Relaxed structures: amorphous Cu55Zr31Al14

A learned potential made each cell by melting and quenching, and DFT then relaxed it at 0 K.

A cell of the glass, with its volume free (Al14Cu54Zr31), relaxed in r2SCAN:
99
Lattice="11.5859 0 0 0 11.5859 0 0 0 11.5859" pbc="T T T"
Cu 8.835 9.6 0.008
Zr 10.825 6.53 0.142
Cu 11.048 3.922 0.178
Cu 6.776 4.124 0.192
Cu 7.614 6.532 0.407
Cu 8.077 0.195 0.6
Zr 5.803 8.574 0.603
Zr 2.229 3.224 0.682
Cu 1.325 0.63 0.796
Cu 1.874 5.849 0.827
Zr 0.275 9.405 0.782
Cu 2.894 7.996 1.204
Cu 4.877 2.844 1.433
Zr 4.926 5.663 1.431
Al 2.904 10.452 1.463
Zr 5.507 11.543 1.624
Al 7.278 2.337 1.726
Cu 9.097 8.045 1.733
Zr 8.812 4.648 1.895
Cu 9.727 10.728 2.103
Zr 10.373 1.816 2.202
Al 0.24 4.719 2.398
Cu 3.16 1.235 2.469
Cu 0.734 7.195 2.489
Al 7.483 9.721 2.726
Al 7.121 7.026 2.85
Cu 7.816 0.577 3.129
Cu 10.145 6.414 3.101
Cu 1.209 2.587 3.207
Cu 3.473 3.797 3.218
Cu 10.908 8.968 3.237
Cu 6.435 4.374 3.308
Al 2.777 6.189 3.285
Zr 4.551 8.991 3.432
Zr 0.819 11.446 3.407
Cu 1.854 9.024 3.481
Zr 5.373 1.945 4.094
Cu 10.36 4.171 4.267
Cu 9.032 8.153 4.307
Al 8.424 2.636 4.443
Cu 6.235 10.946 4.572
Cu 1.254 4.492 4.822
Zr 9.299 10.967 4.849
Zr 5.294 6.494 4.897
Cu 6.949 8.68 5.105
Al 2.638 1.944 5.171
Zr 8.258 5.676 5.243
Cu 0.062 9.459 5.397
Zr 11.286 6.754 5.515
Zr 11.272 1.979 5.555
Cu 6.422 3.718 5.743
Zr 2.493 7.53 5.742
Zr 3.752 4.564 5.898
Zr 2.426 10.595 5.999
Cu 4.659 0.228 6.134
Cu 6.997 1.305 6.132
Cu 4.72 9.051 6.226
Cu 10.52 4.504 6.721
Zr 9.34 8.723 7.036
Cu 9.098 0.645 7.076
Al 11.306 11.085 7.164
Cu 6.686 7.584 7.252
Zr 6.738 10.452 7.332
Al 1.826 1.235 7.606
Zr 8.522 3.189 7.601
Zr 1.332 3.983 7.585
Cu 4.375 6.824 7.627
Al 6.146 5.142 7.67
Cu 0.647 8.786 7.709
Cu 8.558 5.985 7.833
Zr 4.768 2.214 7.857
Cu 2.002 6.527 8.192
Al 3.075 8.918 8.34
Cu 10.96 1.667 8.397
Cu 3.841 11.289 8.556
Cu 3.704 4.616 8.671
Zr 10.954 6.58 8.673
Cu 7.202 1.21 8.791
Cu 5.383 8.397 9.249
Cu 10.7 3.924 9.296
Zr 9.283 11.023 9.346
Cu 6.641 3.549 9.463
Cu 2.522 2.47 9.623
Zr 8.009 7.975 9.681
Zr 1.228 11.02 9.713
Cu 10.677 8.934 9.9
Cu 6.03 5.928 10.148
Cu 1.326 4.93 10.164
Al 8.666 5.099 10.226
Cu 1.328 8.11 10.215
Zr 6.15 10.723 10.276
Zr 3.534 6.731 10.426
Cu 0.278 1.979 10.608
Cu 3.509 9.671 10.732
Zr 8.975 2.309 10.846
Cu 4.446 3.789 10.768
Al 3.726 0.798 10.991
Cu 6.109 1.734 11.06
Cu 10.626 0.066 11.533

A cell of the glass, with its volume free (Al14Cu56Zr31), relaxed in r2SCAN:
101
Lattice="11.6544 0 0 0 11.6544 0 0 0 11.6544" pbc="T T T"
Zr 4.033 1.765 0.199
Cu 1.245 3.573 0.195
Cu 2.577 10.899 0.232
Zr 5.426 10.707 0.329
Cu 6.224 8.171 0.355
Al 6.2 5.441 0.526
Cu 7.386 0.674 0.722
Cu 3.775 4.246 0.697
Zr 8.839 6.978 0.706
Cu 6.438 2.973 0.867
Cu 11.175 1.879 0.986
Zr 1.761 6.034 1.043
Cu 4.33 6.629 1.244
Cu 9.55 11.563 1.414
Cu 7.862 9.625 1.524
Zr 10.653 4.413 1.671
Al 0.862 0.027 1.805
Cu 1.739 9.082 1.805
Cu 10.868 9.773 1.943
Cu 8.779 2.274 1.96
Cu 4.259 8.858 1.96
Al 7.833 4.527 2.372
Al 5.736 1.249 2.503
Zr 1.936 3.034 2.612
Al 11.354 7.46 2.576
Zr 3.455 11.173 2.918
Zr 4.921 4.406 3.141
Zr 6.398 7.212 3.076
Al 6.127 10.031 3.128
Cu 7.888 0.076 3.166
Cu 9.306 6.172 3.498
Zr 2.701 7.219 3.601
Zr 10.513 0.906 3.773
Cu 0.249 5.395 3.796
Zr 9.023 9.188 3.77
Cu 9.618 3.588 3.988
Cu 1.737 0.947 4.191
Cu 4.213 1.886 4.307
Zr 0.823 9.863 4.33
Cu 2.403 4.775 4.629
Cu 4.425 9.13 4.633
Zr 7.413 2.214 4.732
Cu 5.706 11.576 4.828
Cu 0.367 3.101 4.871
Al 7.267 5.088 4.958
Cu 10.789 7.661 4.972
Cu 6.737 9.051 5.445
Cu 8.419 7.194 5.561
Cu 8.008 11.275 5.692
Cu 5.261 3.662 5.769
Zr 4.44 6.253 5.764
Cu 1.135 6.84 5.765
Zr 10.334 4.994 6.042
Cu 10.016 2.182 6.119
Al 0.523 0.888 6.187
Al 2.744 8.582 6.21
Zr 3.389 11.423 6.225
Zr 10.363 10.255 6.301
Zr 2.803 2.84 6.359
Cu 5.665 1.432 6.791
Cu 6.676 6.433 7.069
Cu 1.919 5.228 7.244
Cu 10.348 7.414 7.298
Cu 5.217 8.461 7.345
Cu 8.127 1.528 7.353
Cu 1.166 10.483 7.382
Al 6.093 10.815 7.385
Cu 0.29 3.123 7.561
Zr 6.899 3.827 7.813
Zr 8.086 8.653 7.819
Cu 4.438 4.782 8.071
Cu 1.841 1.23 8.305
Cu 9.557 3.378 8.357
Al 8.82 5.81 8.45
Cu 3.485 6.947 8.404
Zr 0.932 7.992 8.374
Cu 3.314 9.387 8.409
Cu 8.473 11.125 8.359
Cu 11.43 5.351 8.513
Cu 4.409 2.37 8.631
Zr 10.76 0.814 8.666
Cu 10.595 9.713 8.982
Zr 2.284 3.77 9.461
Zr 3.855 11.629 9.467
Cu 5.876 9.587 9.58
Zr 6.393 6.83 9.709
Cu 1.316 10.484 9.749
Zr 6.756 1.195 9.817
Cu 9.679 7.553 9.863
Cu 1.645 6.295 10.108
Cu 11.086 3.121 10.291
Cu 5.589 3.834 10.281
Cu 4.033 5.758 10.498
Zr 8.504 10.029 10.743
Al 1.301 1.234 10.808
Al 11.046 5.667 10.848
Zr 8.409 4.134 10.864
Zr 3.393 8.412 10.981
Al 9.341 1.425 11.088
Cu 11.114 11.236 11.221
Zr 0.08 8.584 11.407

A cell of the glass, with its volume free (Al14Cu54Zr31), relaxed in r2SCAN:
99
Lattice="11.6042 0 0 0 11.6042 0 0 0 11.6042" pbc="T T T"
Al 8.761 0.479 0.067
Cu 9.664 2.805 0.07
Cu 3.353 4.97 0.052
Cu 11.316 0.912 0.213
Zr 0.876 3.497 0.188
Cu 4.271 9.163 0.445
Zr 10.829 9.963 0.352
Zr 3.788 2.12 0.565
Cu 7.764 4.214 0.628
Cu 10.86 7.369 0.573
Cu 6.416 8.196 0.867
Cu 8.28 9.768 1.003
Cu 10.191 4.706 1.439
Zr 2.806 7.134 1.601
Zr 5.542 5.603 1.722
Zr 2.461 10.631 1.72
Zr 8.645 6.888 1.792
Cu 7.785 1.924 1.862
Zr 5.944 11.323 2.001
Cu 1.427 1.521 2.079
Cu 0.462 6.004 2.104
Cu 0.589 8.595 2.442
Zr 10.439 2.101 2.496
Al 5.606 2.733 2.685
Cu 11.473 11.129 2.761
Zr 2.753 4.096 2.853
Al 4.996 8.599 2.861
Cu 9.87 9.042 2.948
Cu 3.649 1.042 2.951
Cu 7.392 9.073 3.112
Al 8.878 11.275 3.056
Zr 8.101 4.319 3.352
Al 11.035 4.61 3.737
Cu 1.714 6.333 4.169
Al 4.139 6.544 4.197
Cu 4.18 10.513 4.223
Al 2.344 8.751 4.263
Cu 0.908 2.661 4.422
Cu 5.487 4.451 4.38
Zr 7.149 6.791 4.47
Cu 5.344 1.017 4.607
Cu 6.984 10.874 4.65
Zr 7.806 1.917 4.697
Cu 10.72 0.891 4.783
Cu 3.315 2.334 4.897
Zr 11.021 7.453 4.859
Zr 1.708 11.579 4.886
Cu 10.95 10.086 5.015
Cu 8.559 8.97 5.307
Cu 3.195 4.686 5.543
Cu 9.445 5.485 5.493
Al 0.786 4.858 5.916
Zr 5.667 8.869 5.957
Cu 7.391 4.473 6.187
Zr 10.277 3.013 6.306
Al 5.345 5.986 6.524
Cu 3.223 9.6 6.549
Al 4.046 0.341 6.566
Zr 5.22 3.026 6.628
Zr 9.061 11.439 6.551
Cu 6.444 0.336 6.88
Zr 2.162 7.144 6.871
Cu 10.139 8.874 7.146
Cu 0.822 9.529 7.058
Cu 11.55 0.353 7.183
Zr 1.886 2.389 7.215
Cu 10.825 6.26 7.341
Cu 7.78 2.381 7.546
Zr 8.272 6.997 7.721
Cu 3.505 4.963 7.908
Cu 7.541 9.689 7.885
Cu 2.171 11.399 7.904
Cu 9.011 4.407 8.156
Cu 4.454 7.504 8.226
Cu 5.137 10.228 8.264
Zr 0.645 4.622 8.822
Zr 6.234 4.765 8.946
Cu 7.893 0.496 9.053
Zr 5.058 1.361 9.116
Zr 10.471 1.776 9.345
Cu 6.455 7.93 9.341
Al 9.593 10.271 9.253
Zr 11.513 7.827 9.375
Cu 0.364 10.632 9.429
Zr 2.989 9.378 9.533
Cu 2.582 6.561 9.61
Al 3.257 3.478 9.72
Cu 7.822 2.805 10.025
Zr 1.948 0.957 10.299
Zr 9.65 5.302 10.454
Zr 6.694 10.272 10.531
Al 8.775 8.084 10.633
Al 4.687 7 10.84
Cu 7.102 6.279 11.041
Cu 4.309 11.352 11.12
Cu 5.624 3.761 11.221
Cu 0.985 6.072 11.259
Cu 6.442 1.328 11.423
Cu 1.502 8.673 11.543

A cell of the glass, with its volume free (Al14Cu56Zr31), relaxed in r2SCAN:
101
Lattice="11.6416 0 0 0 11.6416 0 0 0 11.6416" pbc="T T T"
Cu 2.206 2.897 0.127
Zr 4.305 9.112 0.127
Zr 5.999 0.208 0.166
Cu 10.373 5.284 0.295
Cu 6.634 7.355 0.316
Zr 9.034 8.724 0.275
Al 1.19 0.747 0.984
Cu 1.833 8.295 0.962
Zr 10.976 2.833 1.056
Cu 11.05 7.265 1.347
Cu 6.854 9.748 1.323
Cu 1.072 5.018 1.407
Zr 5.79 5.234 1.603
Cu 2.689 10.635 1.636
Zr 8.777 0.571 1.739
Cu 8.577 3.812 1.681
Cu 3.424 4.211 1.66
Al 6.595 2.449 1.853
Al 8.518 6.229 1.898
Zr 11.393 9.91 1.919
Zr 3.857 1.432 2.175
Al 3.766 7.234 2.489
Cu 1.505 2.781 2.651
Cu 11.152 0.785 2.845
Cu 4.606 9.89 2.897
Cu 1.148 6.949 2.966
Cu 8.621 10.076 3.125
Al 6.354 11.593 3.088
Cu 9.773 7.959 3.25
Zr 6.659 8.114 3.293
Cu 9.588 2.521 3.535
Cu 4.985 3.538 3.479
Zr 10.73 5.187 3.497
Cu 1.753 0.343 3.598
Zr 1.926 9.307 3.864
Zr 2.553 4.825 4.073
Zr 7.606 4.061 4.28
Cu 5.501 5.941 4.438
Cu 10.831 10.524 4.514
Cu 5.728 1.622 4.841
Cu 3.16 2.239 4.836
Cu 8.347 6.599 4.81
Cu 4.319 8.306 4.863
Zr 0.303 2.255 4.954
Cu 6.334 10.207 5.071
Zr 8.534 0.353 5.246
Cu 2.05 6.986 5.248
Cu 8.598 9.076 5.27
Zr 3.806 11.316 5.351
Zr 11.147 7.862 5.704
Cu 0.521 5.137 5.842
Al 4.923 3.926 5.878
Cu 9.428 2.816 6.019
Cu 6.459 7.896 6.102
Al 9.76 5.315 6.317
Cu 0.953 10.578 6.271
Cu 4.167 6.357 6.506
Cu 7.027 2.632 6.708
Cu 2.455 3.746 6.728
Al 2.592 8.653 6.751
Cu 6.152 0.301 6.913
Cu 10.962 0.81 6.93
Cu 10.053 10.139 6.913
Cu 1.806 1.223 7.026
Cu 4.907 9.637 7.019
Cu 8.854 7.647 7.208
Zr 6.946 5.609 7.268
Zr 11.495 3.483 7.811
Zr 7.449 9.876 7.81
Zr 4.227 1.905 7.901
Zr 1.785 6.113 8.144
Cu 8.831 4.017 8.226
Cu 0.392 8.509 8.184
Zr 8.842 1.321 8.449
Al 4.397 4.854 8.506
Zr 2.793 10.712 8.566
Al 11.519 10.78 8.73
Cu 6.536 3.498 8.926
Zr 4.789 7.77 8.897
Zr 10.396 6.359 9.077
Cu 9.6 9.226 9.245
Cu 6.382 1.165 9.335
Cu 2.571 3.582 9.309
Cu 5.244 10.743 9.301
Al 7.741 7.353 9.501
Zr 0.994 1.508 9.727
Al 2.185 8.303 10.017
Cu 10.137 3.103 10.147
Cu 5.77 5.712 10.309
Cu 8.069 11.155 10.307
Al 0.611 4.398 10.449
Cu 6.692 9.278 10.508
Zr 8.09 4.792 10.812
Cu 11.461 8.912 10.787
Al 3.396 0.576 10.965
Zr 4.947 3.103 11.014
Cu 1.543 10.544 11.04
Zr 10.439 0.074 11.115
Cu 0.634 6.693 11.056
Cu 8.04 2.024 11.167
Zr 3.226 5.948 11.266

A cell of the glass, with its volume free (Al14Cu54Zr31), relaxed in r2SCAN:
99
Lattice="11.6047 0 0 0 11.6047 0 0 0 11.6047" pbc="T T T"
Cu 7.426 0.289 0.05
Zr 0.906 4.258 0.119
Al 9.926 10.753 0.249
Cu 7.64 5.434 0.265
Cu 3.402 3.714 0.624
Cu 10.019 6.297 0.735
Cu 3.624 8.48 0.655
Al 0.32 1.052 0.833
Cu 0.962 7.066 0.917
Zr 1.227 9.94 1.335
Zr 9.091 1.741 1.354
Al 6.532 3.427 1.383
Cu 5.446 5.721 1.719
Zr 7.461 9.675 1.65
Cu 8.869 4.189 2.136
Zr 4.392 10.885 2.203
Cu 6.568 1.022 2.302
Al 10.27 8.283 2.257
Cu 11.267 2.803 2.384
Zr 2.913 6.283 2.53
Cu 4.344 3.657 2.738
Cu 1.873 3.867 2.751
Zr 11.224 5.361 2.838
Zr 7.922 6.563 2.77
Cu 11.082 11.602 2.757
Cu 2.988 8.919 3.037
Zr 2.077 1.151 3.117
Cu 8.718 11.381 3.314
Cu 0.806 7.875 3.563
Zr 5.498 8.187 3.647
Cu 6.698 4.093 3.658
Cu 10 1.689 4.141
Cu 1.402 10.301 4.087
Al 6.416 11.024 4.235
Al 8.242 8.969 4.278
Cu 10.582 9.803 4.288
Zr 4.825 1.794 4.432
Cu 7.55 1.692 4.69
Al 0.39 3.023 4.777
Cu 2.787 3.504 4.924
Zr 9.018 3.986 4.86
Zr 4.78 5.352 4.972
Al 1.457 5.598 5.084
Zr 10.363 7.154 5.114
Al 2.838 7.744 5.142
Cu 0.174 0.368 5.2
Zr 3.76 10.525 5.427
Zr 7.475 6.613 5.88
Zr 9.138 11.505 6.037
Cu 6.604 3.582 6.142
Cu 11.016 4.843 6.262
Al 6.494 9.471 6.293
Zr 2.262 1.323 6.596
Zr 0.501 9.47 6.618
Cu 9.068 8.87 6.656
Cu 10.787 2.275 6.77
Al 4.957 7.528 6.782
Cu 4.254 3.335 6.897
Zr 5.837 0.726 7.023
Cu 1.499 3.904 7.167
Cu 3.132 5.719 7.183
Cu 0.746 6.768 7.293
Al 8.309 2.365 7.41
Cu 8.611 4.722 7.51
Cu 2.775 8.254 7.518
Cu 11.455 0.146 7.656
Cu 9.932 6.731 7.747
Cu 7.661 10.398 8.08
Cu 2.454 10.629 8.121
Zr 6.068 5.272 8.279
Cu 7.169 7.914 8.437
Cu 0.999 2.105 8.935
Cu 5.601 2.615 8.898
Zr 10.839 4.157 8.858
Zr 4.821 9.626 8.877
Cu 3.736 0.858 9.074
Zr 10.043 9.024 9.131
Cu 4.06 6.861 9.186
Zr 9.182 0.51 9.3
Cu 1.576 5.69 9.287
Zr 3.222 3.71 9.41
Cu 6.3 0.319 9.57
Cu 8.504 6.064 9.681
Zr 1.714 8.282 9.999
Zr 0.617 11.18 10.053
Cu 11.028 6.514 10.192
Zr 7.777 3.18 10.258
Al 7.515 9.732 10.317
Cu 10.787 2.086 10.65
Cu 5.436 4.506 10.95
Cu 3.132 10.796 11
Cu 2.241 1.681 11.099
Zr 5.974 7.411 11.169
Al 3.262 6.056 11.329
Zr 4.926 1.537 11.537
Cu 9.872 4.125 11.54
Cu 8.614 7.933 11.512
Cu 11.026 8.614 11.524
Cu 5.444 10.25 11.46

A cell of the glass, with its volume free (Al14Cu56Zr31), relaxed in r2SCAN:
101
Lattice="11.6387 0 0 0 11.6387 0 0 0 11.6387" pbc="T T T"
Al 1.967 5.795 0.215
Cu 7.202 0.485 0.502
Zr 6.494 4.686 0.455
Al 0.498 0.763 0.572
Cu 2.864 11.433 0.582
Zr 11.054 6.863 0.77
Zr 2.355 8.608 0.811
Cu 5.936 8.312 1.011
Al 11.17 9.9 1.11
Cu 3.105 4.056 1.268
Cu 9.453 1.739 1.368
Zr 8.175 9.844 1.415
Zr 11.567 3.704 1.514
Cu 4.969 0.531 1.734
Cu 4.359 9.876 1.91
Cu 8.674 4.075 2.032
Zr 4.483 6.335 2.096
Cu 5.04 3.162 2.2
Al 7.157 2.107 2.311
Zr 2.526 1.784 2.392
Zr 7.742 6.755 2.539
Cu 9.965 8.276 2.596
Cu 1.417 10.868 2.576
Cu 11.35 1.287 2.833
Cu 10.166 5.672 3.077
Al 0.697 8.582 3.14
Zr 1.546 5.943 3.184
Cu 6.442 11.106 3.198
Cu 8.646 0.419 3.364
Cu 3.15 8.357 3.592
Al 5.723 8.736 3.578
Al 3.633 4.147 3.929
Cu 5.139 1.595 3.985
Zr 6.603 4.568 4.005
Cu 8.315 9.269 4.028
Cu 0.942 3.053 4.124
Zr 10.695 10.72 4.118
Zr 3.587 11.062 4.217
Zr 9.656 2.981 4.279
Cu 1.108 0.632 4.811
Cu 7.259 1.781 4.925
Cu 11.343 4.944 4.973
Cu 3.073 2.038 5.1
Zr 10.362 7.627 5.132
Cu 8.769 5.531 5.345
Zr 4.281 6.457 5.314
Al 7.169 7.569 5.525
Cu 4.528 9.124 5.734
Zr 1.496 9.433 5.753
Zr 7.042 10.576 5.784
Cu 9.204 0.761 5.95
Cu 1.148 6.712 6.096
Cu 4.856 0.504 6.316
Cu 11.376 2.464 6.317
Zr 5.188 3.219 6.28
Zr 1.985 4.239 6.339
Cu 9.691 9.845 6.438
Cu 8.064 3.503 6.629
Cu 11.354 0.009 6.828
Al 6.833 5.58 7.088
Cu 7.021 1.352 7.33
Cu 3.009 7.785 7.347
Zr 2.166 1.109 7.363
Zr 10.576 5.164 7.406
Cu 3.657 10.398 7.655
Al 11.539 8.014 7.836
Cu 4.378 5.546 7.964
Zr 8.589 7.957 8.132
Zr 5.562 8.218 8.108
Cu 8.447 11.076 8.138
Cu 1.273 10.289 8.307
Cu 5.981 10.825 8.268
Zr 9.55 2.008 8.375
Cu 0.61 3.231 8.529
Cu 3.348 3.352 8.58
Cu 4.643 1.162 8.747
Cu 10.594 10.227 8.698
Zr 1.934 5.935 8.979
Zr 6.042 3.452 9.087
Cu 0.284 0.81 9.393
Al 8.527 4.855 9.362
Cu 6.3 6.068 9.48
Al 2.916 8.965 9.569
Al 7.083 0.801 9.742
Cu 10.302 6.631 9.705
Cu 2.769 0.004 9.846
Cu 7.657 9.893 10.15
Cu 0.686 7.983 10.278
Cu 11.628 4.746 10.464
Cu 4.06 4.816 10.611
Cu 9.99 8.908 10.686
Cu 0.791 10.399 10.732
Cu 10.731 2.515 10.84
Zr 1.955 2.776 10.756
Zr 9.686 0.005 10.861
Al 4.603 7.239 10.862
Zr 5.118 10.403 10.928
Cu 8.155 2.661 11.011
Zr 7.875 7.282 11.129
Zr 4.909 2.114 11.365
Cu 9.444 4.812 11.593
